Relaxed structures: P42/mnm TiO2(100) on P2/c MgWO4(010)

5 cells of TiO2(100) on 3 of MgWO4(010), with [010] along [100]; the film is strained by +1.6% and −0.5% in the plane and −0.8% along its normal. The learned potential PET-MAD placed the film on the substrate, for up to three pairs of terminations. DFT then relaxed up to 6 Å on each side of the interface, with the rest of the substrate held and the rest of the film rigid, and the same atoms of each slab alone.

The interface (24 Mg, 176 O, 40 Ti and 24 W atoms), relaxed in r2SCAN+rVV10:
264
Lattice="4.658 0 0 0.1126 14.7225 0 0 0 56" pbc="T T F"
O 3.467 2.796 7.493
O 1.235 4.578 7.49
O 3.505 7.704 7.493
O 1.273 9.485 7.49
O 3.542 12.611 7.493
O 1.31 14.393 7.49
Mg 4.661 1.234 8.039
Mg 4.698 6.141 8.039
Mg 4.736 11.049 8.039
W 2.349 3.686 8.552
W 2.386 8.594 8.552
W 2.424 13.501 8.552
O 3.353 0.274 9.072
O 1.312 2.193 9.074
O 3.391 5.181 9.072
O 1.349 7.1 9.074
O 3.428 10.089 9.072
O 1.387 12.008 9.074
O 3.371 2.739 10.256
O 1.337 4.63 10.252
O 3.409 7.646 10.256
O 1.375 9.537 10.252
O 3.446 12.553 10.256
O 1.412 14.445 10.252
W 2.339 1.23 10.723
W 2.376 6.137 10.723
W 2.414 11.044 10.723
Mg 0.028 3.682 11.515
Mg 0.066 8.589 11.515
Mg 0.103 13.497 11.515
O 3.526 0.475 11.825
O 1.146 1.978 11.824
O 3.563 5.383 11.825
O 1.184 6.886 11.824
O 3.601 10.29 11.825
O 1.221 11.793 11.824
O 3.554 2.936 13.184
O 1.161 4.426 13.184
O 3.591 7.843 13.184
O 1.198 9.333 13.184
O 3.629 12.751 13.184
O 1.236 14.241 13.184
Mg 0.009 1.227 13.461
Mg 0.047 6.134 13.461
Mg 0.084 11.042 13.461
W 2.357 3.681 14.293
W 2.395 8.588 14.293
W 2.432 13.496 14.293
O 3.345 0.318 14.721
O 1.331 2.136 14.721
O 3.383 5.225 14.721
O 1.369 7.044 14.721
O 3.42 10.133 14.721
O 1.407 11.951 14.721
O 3.364 2.771 15.932
O 1.35 4.59 15.932
O 3.401 7.679 15.932
O 1.388 9.497 15.932
O 3.439 12.586 15.932
O 1.425 14.405 15.932
W 2.338 1.227 16.359
W 2.376 6.134 16.359
W 2.413 11.042 16.359
Mg 0.028 3.681 17.191
Mg 0.066 8.588 17.191
Mg 0.103 13.496 17.191
O 3.535 0.482 17.468
O 1.142 1.972 17.468
O 3.573 5.389 17.468
O 1.179 6.88 17.468
O 3.61 10.297 17.468
O 1.217 11.787 17.468
O 3.554 2.936 18.835
O 1.161 4.426 18.835
O 3.591 7.843 18.835
O 1.198 9.333 18.835
O 3.629 12.751 18.835
O 1.236 14.241 18.835
Mg 0.009 1.227 19.113
Mg 0.047 6.134 19.113
Mg 0.084 11.042 19.113
W 2.357 3.681 19.945
W 2.395 8.588 19.945
W 2.432 13.496 19.945
O 3.345 0.318 20.372
O 1.331 2.136 20.372
O 3.383 5.225 20.372
O 1.369 7.044 20.372
O 3.42 10.133 20.372
O 1.407 11.951 20.372
O 3.364 2.771 21.583
O 1.35 4.59 21.583
O 3.401 7.679 21.583
O 1.388 9.497 21.583
O 3.439 12.586 21.583
O 1.425 14.405 21.583
W 2.338 1.227 22.01
W 2.376 6.134 22.01
W 2.413 11.042 22.01
Mg 0.028 3.681 22.842
Mg 0.066 8.588 22.842
Mg 0.103 13.496 22.842
O 3.535 0.482 23.119
O 1.142 1.972 23.119
O 3.573 5.389 23.119
O 1.179 6.88 23.119
O 3.61 10.297 23.119
O 1.217 11.787 23.119
O 1.211 9.333 24.448
O 1.16 4.393 24.52
O 3.598 7.839 24.452
O 3.602 12.774 24.498
O 1.225 14.261 24.538
O 3.526 2.913 24.559
Mg 0.022 1.246 24.83
Mg 0.058 6.137 24.772
Mg 0.098 11.047 24.76
W 2.41 8.596 25.554
W 2.436 13.51 25.626
W 2.348 3.696 25.659
O 3.4 5.208 26.017
O 1.404 7.054 25.997
O 3.41 10.148 25.96
O 1.368 12.002 26.042
O 3.309 0.339 26.066
O 1.315 2.166 26.187
O 3.486 7.707 27.186
O 1.347 9.518 27.161
O 3.44 12.574 27.239
O 3.415 2.733 27.336
O 1.36 4.645 27.281
O 1.381 14.458 27.366
W 2.405 11.013 27.64
W 2.413 6.217 27.678
W 2.384 1.202 27.773
Mg 0.039 3.772 28.446
Mg 0.113 8.651 28.459
Mg 0.108 13.324 28.511
O 3.525 0.265 28.692
O 3.534 5.375 28.726
O 3.517 10.167 28.683
O 1.371 7.117 28.786
O 1.328 11.752 28.844
O 1.482 2.075 29.173
O 0.11 3.835 30.481
O 0.455 9.532 30.455
O 4.668 12.814 30.609
O 4.52 0.842 30.823
O 4.563 6.745 30.807
Ti 0.934 2.227 31.077
Ti 0.671 11.177 31.401
Ti 0.606 5.258 31.602
Ti 0.707 8.139 31.667
Ti 0.714 14.117 31.732
O 1.905 0.845 32.158
O 1.836 3.764 32.234
O 1.863 6.7 32.3
O 1.848 12.557 32.271
O 1.795 9.744 32.418
O 4.089 11.125 32.75
O 4.043 2.332 32.935
O 4.063 8.226 32.945
O 4.066 5.233 32.958
O 4.135 14.066 33.024
Ti 3.079 0.95 33.713
Ti 3.028 3.735 33.665
Ti 3.069 9.699 33.717
Ti 3.02 12.648 33.817
Ti 3.005 6.714 33.859
O 2.124 2.301 34.624
O 2.17 14.092 34.603
O 2.149 5.264 34.654
O 2.185 8.205 34.662
O 2.256 11.168 34.685
O 4.556 9.695 35.149
O 4.541 12.608 35.148
O 4.445 0.841 35.172
O 4.488 3.794 35.181
O 4.502 6.743 35.151
Ti 0.684 2.314 36.056
Ti 0.707 5.258 36.056
Ti 0.729 8.203 36.056
Ti 0.752 11.147 36.056
Ti 0.774 14.092 36.056
O 1.558 0.842 36.972
O 1.581 3.787 36.972
O 1.603 6.731 36.972
O 1.626 9.676 36.972
O 1.648 12.62 36.972
O 3.896 2.319 37.415
O 3.918 5.263 37.415
O 3.941 8.208 37.415
O 3.963 11.152 37.415
O 3.986 14.097 37.415
Ti 3.002 0.843 38.331
Ti 3.024 3.788 38.331
Ti 3.047 6.732 38.331
Ti 3.069 9.677 38.331
Ti 3.092 12.621 38.331
O 2.13 2.316 39.249
O 2.153 5.261 39.249
O 2.175 8.205 39.249
O 2.198 11.149 39.249
O 2.22 14.094 39.249
O 4.451 0.841 39.688
O 4.473 3.785 39.688
O 4.496 6.73 39.688
O 4.518 9.674 39.688
O 4.541 12.619 39.688
Ti 0.684 2.314 40.607
Ti 0.707 5.258 40.607
Ti 0.729 8.203 40.607
Ti 0.752 11.147 40.607
Ti 0.774 14.092 40.607
O 1.558 0.842 41.523
O 1.581 3.787 41.523
O 1.603 6.731 41.523
O 1.626 9.676 41.523
O 1.648 12.62 41.523
O 3.896 2.319 41.966
O 3.918 5.263 41.966
O 3.941 8.208 41.966
O 3.963 11.152 41.966
O 3.986 14.097 41.966
Ti 3.002 0.843 42.882
Ti 3.024 3.788 42.882
Ti 3.047 6.732 42.882
Ti 3.069 9.677 42.882
Ti 3.092 12.621 42.882
O 2.182 2.323 43.804
O 2.204 5.268 43.804
O 2.227 8.212 43.804
O 2.249 11.157 43.804
O 2.272 14.101 43.804
O 4.494 0.85 44.263
O 4.517 3.795 44.263
O 4.539 6.739 44.263
O 4.562 9.684 44.263
O 4.584 12.628 44.263
Ti 0.649 2.317 45.177
Ti 0.671 5.262 45.177
Ti 0.694 8.207 45.177
Ti 0.716 11.151 45.177
Ti 0.739 14.095 45.177
O 1.664 0.842 46.068
O 1.686 3.786 46.068
O 1.709 6.731 46.068
O 1.731 9.675 46.068
O 1.754 12.62 46.068
O 4.119 2.32 46.599
O 4.142 5.265 46.599
O 4.164 8.209 46.599
O 4.187 11.154 46.599
O 4.209 14.098 46.599
Ti 2.913 0.839 47.4
Ti 2.936 3.783 47.4
Ti 2.958 6.728 47.4
Ti 2.981 9.672 47.4
Ti 3.003 12.617 47.4
O 2.45 2.321 48.39
O 2.472 5.266 48.39
O 2.495 8.21 48.39
O 2.517 11.155 48.39
O 2.54 14.099 48.39

The strained slab of P42/mnm TiO2(100) alone (80 O and 40 Ti atoms), relaxed in r2SCAN+rVV10:
120
Lattice="4.658 0 0 0.1126 14.7225 0 0 0 32" pbc="T T F"
O 0.132 0.96 7.079
O 0.154 3.904 7.079
O 0.177 6.849 7.079
O 0.2 9.793 7.079
O 0.222 12.738 7.079
Ti 0.621 2.424 8.066
Ti 0.643 5.369 8.066
Ti 0.666 8.313 8.066
Ti 0.688 11.258 8.065
Ti 0.711 14.203 8.066
O 1.792 0.957 8.875
O 1.815 3.901 8.875
O 1.837 6.846 8.875
O 1.86 9.79 8.875
O 1.882 12.735 8.875
O 4.028 2.425 9.406
O 4.05 5.369 9.406
O 4.073 8.314 9.406
O 4.095 11.258 9.406
O 4.118 14.203 9.406
Ti 2.994 0.955 10.291
Ti 3.017 3.899 10.291
Ti 3.039 6.844 10.291
Ti 3.062 9.788 10.291
Ti 3.084 12.732 10.291
O 2.192 2.432 11.206
O 2.215 5.377 11.206
O 2.237 8.321 11.206
O 2.26 11.266 11.206
O 2.283 14.21 11.206
O 4.513 0.961 11.668
O 4.536 3.906 11.668
O 4.559 6.85 11.668
O 4.581 9.795 11.668
O 4.604 12.739 11.668
Ti 0.708 2.426 12.586
Ti 0.731 5.37 12.586
Ti 0.753 8.315 12.586
Ti 0.776 11.259 12.586
Ti 0.798 14.204 12.586
O 1.582 0.954 13.502
O 1.605 3.899 13.502
O 1.627 6.843 13.502
O 1.65 9.788 13.502
O 1.672 12.732 13.502
O 3.92 2.431 13.945
O 3.942 5.375 13.945
O 3.965 8.32 13.945
O 3.987 11.264 13.945
O 4.01 14.209 13.945
Ti 3.026 0.955 14.861
Ti 3.048 3.9 14.861
Ti 3.071 6.844 14.861
Ti 3.093 9.789 14.861
Ti 3.116 12.733 14.861
O 2.154 2.428 15.78
O 2.176 5.372 15.78
O 2.199 8.317 15.78
O 2.222 11.261 15.78
O 2.244 14.206 15.78
O 4.475 0.953 16.219
O 4.497 3.897 16.219
O 4.52 6.842 16.219
O 4.542 9.786 16.219
O 4.565 12.731 16.219
Ti 0.708 2.426 17.138
Ti 0.731 5.37 17.138
Ti 0.753 8.315 17.138
Ti 0.776 11.259 17.138
Ti 0.798 14.204 17.138
O 1.582 0.954 18.054
O 1.605 3.899 18.054
O 1.627 6.843 18.054
O 1.65 9.788 18.054
O 1.672 12.732 18.054
O 3.92 2.431 18.496
O 3.942 5.375 18.496
O 3.965 8.32 18.496
O 3.987 11.264 18.496
O 4.01 14.209 18.496
Ti 3.026 0.955 19.413
Ti 3.048 3.9 19.413
Ti 3.071 6.844 19.413
Ti 3.093 9.789 19.413
Ti 3.116 12.733 19.413
O 2.205 2.435 20.335
O 2.228 5.38 20.335
O 2.251 8.324 20.335
O 2.273 11.269 20.335
O 2.296 14.213 20.335
O 4.518 0.962 20.793
O 4.54 3.907 20.793
O 4.563 6.851 20.793
O 4.585 9.796 20.793
O 4.608 12.74 20.793
Ti 0.672 2.429 21.707
Ti 0.695 5.374 21.707
Ti 0.717 8.319 21.707
Ti 0.74 11.263 21.707
Ti 0.762 14.207 21.707
O 1.688 0.954 22.598
O 1.71 3.898 22.598
O 1.733 6.843 22.598
O 1.755 9.787 22.598
O 1.778 12.732 22.598
O 4.143 2.432 23.13
O 4.166 5.377 23.13
O 4.188 8.321 23.13
O 4.211 11.266 23.13
O 4.233 14.21 23.13
Ti 2.937 0.951 23.931
Ti 2.96 3.895 23.931
Ti 2.982 6.84 23.931
Ti 3.005 9.784 23.931
Ti 3.027 12.729 23.931
O 2.474 2.433 24.921
O 2.496 5.378 24.921
O 2.519 8.322 24.921
O 2.541 11.267 24.921
O 2.564 14.211 24.921
